Relaxed structures from a DFT study of TiCl4 adsorbed on bare monoclinic ZrO2(-111)

They can include metastable forms and reference structures, such as a clean host or a free molecule. Learned potentials proposed many of the starting structures, and made any amorphous part.

A slab (Cl4O72TiZr36), relaxed in r2SCAN+rVV10 with the first 36 atoms held:
113
Lattice="11.9703 0 0 -4.9808 11.1149 0 0 0 30" pbc="T T F"
O 8.003 3.232 5
O 2.352 6.937 5
O -3.298 10.642 5
O 10.682 0.442 5.446
O 5.032 4.147 5.446
O -0.619 7.852 5.446
O 4.436 0.532 5.537
O -1.214 4.237 5.537
O 5.106 7.942 5.537
O 8.232 0.659 5.926
Zr 9.528 2.347 5.899
O 2.582 4.364 5.926
Zr 3.877 6.052 5.899
O -3.069 8.069 5.926
Zr -1.773 9.757 5.899
O 1.8 2.027 6.142
O 8.12 5.732 6.142
O 2.47 9.437 6.142
Zr 3.832 2.599 6.155
Zr -1.819 6.304 6.155
Zr 4.501 10.009 6.155
Zr 6.307 0.128 6.431
Zr 0.589 0.353 6.428
Zr 0.657 3.833 6.431
Zr 6.909 4.058 6.428
Zr 6.976 7.538 6.431
Zr 1.258 7.763 6.428
O 5.876 2.143 6.948
O 0.226 5.848 6.948
O 6.546 9.553 6.948
O -0.562 2.257 7.149
O 5.758 5.962 7.149
O 0.108 9.667 7.149
O 8.593 3.098 7.498
O 2.943 6.803 7.498
O -2.708 10.508 7.498
O 3.779 2.957 8.133
O -1.879 6.66 8.141
O 4.447 10.383 8.132
O 6.697 0.218 8.513
O 1.042 3.918 8.514
O 7.367 7.627 8.512
O 0.241 0.311 8.745
O 6.565 4.011 8.732
O 0.91 7.717 8.737
Zr 5.543 2.064 9.045
Zr -0.111 5.783 9.047
Zr 6.213 9.484 9.065
O 4.251 0.471 9.198
O -1.397 4.175 9.208
O 4.917 7.88 9.172
Zr -0.288 2.303 9.324
Zr 6.048 6.007 9.281
Zr 0.397 9.711 9.297
Zr 8.617 3.619 9.506
Zr 2.969 7.321 9.516
Zr -2.685 10.977 9.494
O 9.746 1.731 9.63
O 4.094 5.431 9.598
O -1.554 9.128 9.589
Zr 2.812 3.859 9.732
Zr 8.462 0.115 9.761
Zr -2.861 7.55 9.776
O 1.805 1.877 10.053
O 8.097 5.604 10.069
O 2.444 9.303 10.07
O 7.309 1.992 10.296
O 1.644 5.685 10.291
O -3.994 9.393 10.303
O 4.574 2.95 10.65
O -1.089 6.644 10.673
O 5.182 10.3 10.653
O 6.067 6.548 11.293
O 0.426 10.236 11.319
O -0.202 2.843 11.369
O 3.256 7.327 11.639
O -2.361 11.055 11.65
O 8.95 3.684 11.658
O 2.466 3.745 11.827
O 8.11 0.049 11.874
O -3.205 7.497 11.87
Zr 1.566 1.747 12.185
O 0.169 0.227 12.343
Zr 7.689 2.068 12.355
Zr 7.742 5.592 12.364
Zr 2.036 5.746 12.374
Zr 2.112 9.237 12.369
Zr -3.613 9.509 12.463
Zr 4.542 3.331 12.627
O 6.566 3.889 12.582
Zr -1.121 7.026 12.649
O 0.908 7.543 12.644
Zr 5.174 10.723 12.669
O 5.804 1.552 12.935
Zr -1.291 3.616 12.91
Zr 5.124 7.283 12.898
O 6.443 8.973 12.888
O 0.141 5.165 12.968
Zr -0.489 10.953 12.951
O 9.616 1.695 13.134
O 3.911 5.358 13.25
O -1.627 9.013 13.168
O 3.357 1.787 13.27
O -2.339 5.48 13.316
O 3.972 9.121 13.323
O 6.644 6.379 13.794
O 1.036 10.058 13.813
O 0.491 2.468 13.906
Cl -3.27 10.861 14.884
Ti 0.086 1.637 15.382
Cl 5.529 11.034 15.456
Cl 10.385 3.31 15.646
Cl 1.303 2.237 17.102

A slab (Cl4O72TiZr36), relaxed in r2SCAN+rVV10 with the first 36 atoms held:
113
Lattice="11.9703 0 0 -4.9808 11.1149 0 0 0 30" pbc="T T F"
O 8.003 3.232 5
O 2.352 6.937 5
O -3.298 10.642 5
O 10.682 0.442 5.446
O 5.032 4.147 5.446
O -0.619 7.852 5.446
O 4.436 0.532 5.537
O -1.214 4.237 5.537
O 5.106 7.942 5.537
O 8.232 0.659 5.926
Zr 9.528 2.347 5.899
O 2.582 4.364 5.926
Zr 3.877 6.052 5.899
O -3.069 8.069 5.926
Zr -1.773 9.757 5.899
O 1.8 2.027 6.142
O 8.12 5.732 6.142
O 2.47 9.437 6.142
Zr 3.832 2.599 6.155
Zr -1.819 6.304 6.155
Zr 4.501 10.009 6.155
Zr 6.307 0.128 6.431
Zr 0.589 0.353 6.428
Zr 0.657 3.833 6.431
Zr 6.909 4.058 6.428
Zr 6.976 7.538 6.431
Zr 1.258 7.763 6.428
O 5.876 2.143 6.948
O 0.226 5.848 6.948
O 6.546 9.553 6.948
O -0.562 2.257 7.149
O 5.758 5.962 7.149
O 0.108 9.667 7.149
O 8.593 3.098 7.498
O 2.943 6.803 7.498
O -2.708 10.508 7.498
O 3.78 2.989 8.123
O -1.866 6.671 8.141
O 4.445 10.361 8.144
O 6.704 0.204 8.507
O 1.036 3.939 8.519
O 7.364 7.634 8.511
O 6.551 4.007 8.736
O 0.917 7.715 8.738
O 0.243 0.305 8.753
Zr 6.214 9.486 9.048
O 4.248 0.472 9.149
Zr 5.547 2.067 9.055
Zr -0.123 5.779 9.072
O -1.402 4.171 9.22
O 4.919 7.878 9.197
Zr -0.275 2.31 9.332
Zr 6.029 6.005 9.272
Zr 0.404 9.709 9.279
Zr 8.617 3.552 9.498
Zr 2.963 7.316 9.512
Zr -2.678 11.036 9.504
O 9.746 1.705 9.586
O 4.1 5.437 9.631
O -1.551 9.147 9.601
Zr 2.796 3.839 9.742
Zr 8.445 0.127 9.779
Zr -2.815 7.564 9.754
O 1.792 1.917 10.042
O 8.107 5.596 9.998
O 2.465 9.293 10.081
O 7.308 1.963 10.282
O 1.646 5.705 10.323
O -3.998 9.381 10.305
O 4.479 2.875 10.628
O -1.096 6.643 10.695
O 5.24 10.333 10.688
O 6.094 6.583 11.345
O 0.454 10.281 11.266
O -0.24 2.762 11.36
O 8.936 3.632 11.643
O -2.413 11.087 11.616
O 3.299 7.344 11.675
O 8.121 0.078 11.887
O 2.487 3.795 11.874
O -3.173 7.434 11.866
Zr 7.822 5.447 12.102
O 6.447 3.966 12.171
Zr 1.471 1.818 12.328
Zr 7.708 2.098 12.445
Zr 2.005 5.774 12.4
Zr 2.091 9.299 12.374
Zr -3.609 9.462 12.367
Zr 4.528 3.321 12.6
O 0.883 7.604 12.591
O 0.247 0.119 12.669
Zr -1.14 7.048 12.739
Zr 5.213 10.704 12.667
O 5.77 1.592 12.788
O 0.085 5.272 12.95
Zr 5.053 7.275 12.871
Zr -0.52 11.017 12.856
O 6.467 8.85 12.981
Zr -1.124 3.461 13.126
O -1.661 9.149 13.083
O 9.688 1.591 13.201
O 3.346 1.747 13.316
O 3.968 5.437 13.291
O 9.509 5.368 13.347
O 3.994 9.127 13.333
O 0.491 2.627 13.824
O 1.01 10.127 13.774
O 7.099 6.153 13.977
Cl 7.413 3.223 14.834
Ti 8.432 5.531 15.063
Cl -2.047 7.362 15.327
Cl -1.631 4.011 15.692
Cl 7.597 5.801 17.095

A slab (Cl4O72TiZr36), relaxed in r2SCAN+rVV10 with the first 36 atoms held:
113
Lattice="11.9703 0 0 -4.9808 11.1149 0 0 0 30" pbc="T T F"
O 8.003 3.232 5
O 2.352 6.937 5
O -3.298 10.642 5
O 10.682 0.442 5.446
O 5.032 4.147 5.446
O -0.619 7.852 5.446
O 4.436 0.532 5.537
O -1.214 4.237 5.537
O 5.106 7.942 5.537
O 8.232 0.659 5.926
Zr 9.528 2.347 5.899
O 2.582 4.364 5.926
Zr 3.877 6.052 5.899
O -3.069 8.069 5.926
Zr -1.773 9.757 5.899
O 1.8 2.027 6.142
O 8.12 5.732 6.142
O 2.47 9.437 6.142
Zr 3.832 2.599 6.155
Zr -1.819 6.304 6.155
Zr 4.501 10.009 6.155
Zr 6.307 0.128 6.431
Zr 0.589 0.353 6.428
Zr 0.657 3.833 6.431
Zr 6.909 4.058 6.428
Zr 6.976 7.538 6.431
Zr 1.258 7.763 6.428
O 5.876 2.143 6.948
O 0.226 5.848 6.948
O 6.546 9.553 6.948
O -0.562 2.257 7.149
O 5.758 5.962 7.149
O 0.108 9.667 7.149
O 8.593 3.098 7.498
O 2.943 6.803 7.498
O -2.708 10.508 7.498
O 3.77 2.951 8.14
O -1.886 6.651 8.134
O 4.446 10.368 8.136
O 6.69 0.216 8.517
O 1.039 3.912 8.511
O 7.37 7.628 8.514
O 0.238 0.298 8.734
O 6.564 4.003 8.739
O 0.912 7.718 8.735
Zr -0.103 5.773 9.042
Zr 5.521 2.073 9.07
Zr 6.221 9.475 9.062
O 4.254 0.46 9.228
O -1.396 4.167 9.24
O 4.923 7.881 9.185
Zr -0.295 2.289 9.271
Zr 6.056 6 9.284
Zr 0.395 9.704 9.308
Zr 8.608 3.595 9.512
Zr 2.968 7.31 9.51
Zr -2.679 10.973 9.502
O 9.727 1.712 9.581
O 4.107 5.434 9.596
O -1.563 9.134 9.577
Zr 8.443 0.117 9.752
Zr 2.825 3.86 9.763
Zr -2.864 7.548 9.78
O 1.771 1.881 10.044
O 8.113 5.579 10.074
O 2.454 9.3 10.066
O 7.287 1.974 10.323
O 1.662 5.688 10.28
O -3.985 9.407 10.322
O -1.096 6.678 10.617
O 4.552 2.942 10.677
O 5.198 10.321 10.66
O -0.295 2.688 11.344
O 6.107 6.565 11.279
O 0.433 10.147 11.356
O 3.233 7.359 11.646
O 2.635 0.006 11.691
O 8.928 3.596 11.665
O 8.103 0.042 11.873
O 2.456 3.735 11.855
O -3.213 7.446 11.884
Zr 1.454 1.744 12.158
Zr 2.131 9.187 12.349
Zr 7.628 2.025 12.399
Zr 7.755 5.566 12.374
Zr 2.045 5.752 12.416
O 0.167 0.218 12.467
Zr -3.563 9.496 12.504
O 6.555 3.857 12.59
O 0.047 5.096 12.596
Zr -1.112 6.923 12.595
Zr 5.181 10.71 12.635
Zr 4.551 3.374 12.724
O 0.919 7.492 12.714
O 5.653 1.508 12.897
Zr -1.281 3.548 12.857
Zr 5.157 7.283 12.878
O 6.467 8.983 12.898
O -1.515 8.913 12.978
Zr -0.485 10.8 13.035
O 4.043 5.396 13.053
O 9.556 1.667 13.293
O 4.003 9.14 13.332
O -2.338 5.383 13.363
O 3.033 1.954 13.572
O 6.669 6.371 13.784
O 1.077 10.004 13.845
O 0.561 2.702 13.925
Cl -2.915 10.524 14.782
Ti 2.074 2.857 14.937
Cl 1.728 5.19 15.085
Cl 4.457 3.457 15.411
Cl 1.584 2.093 16.925
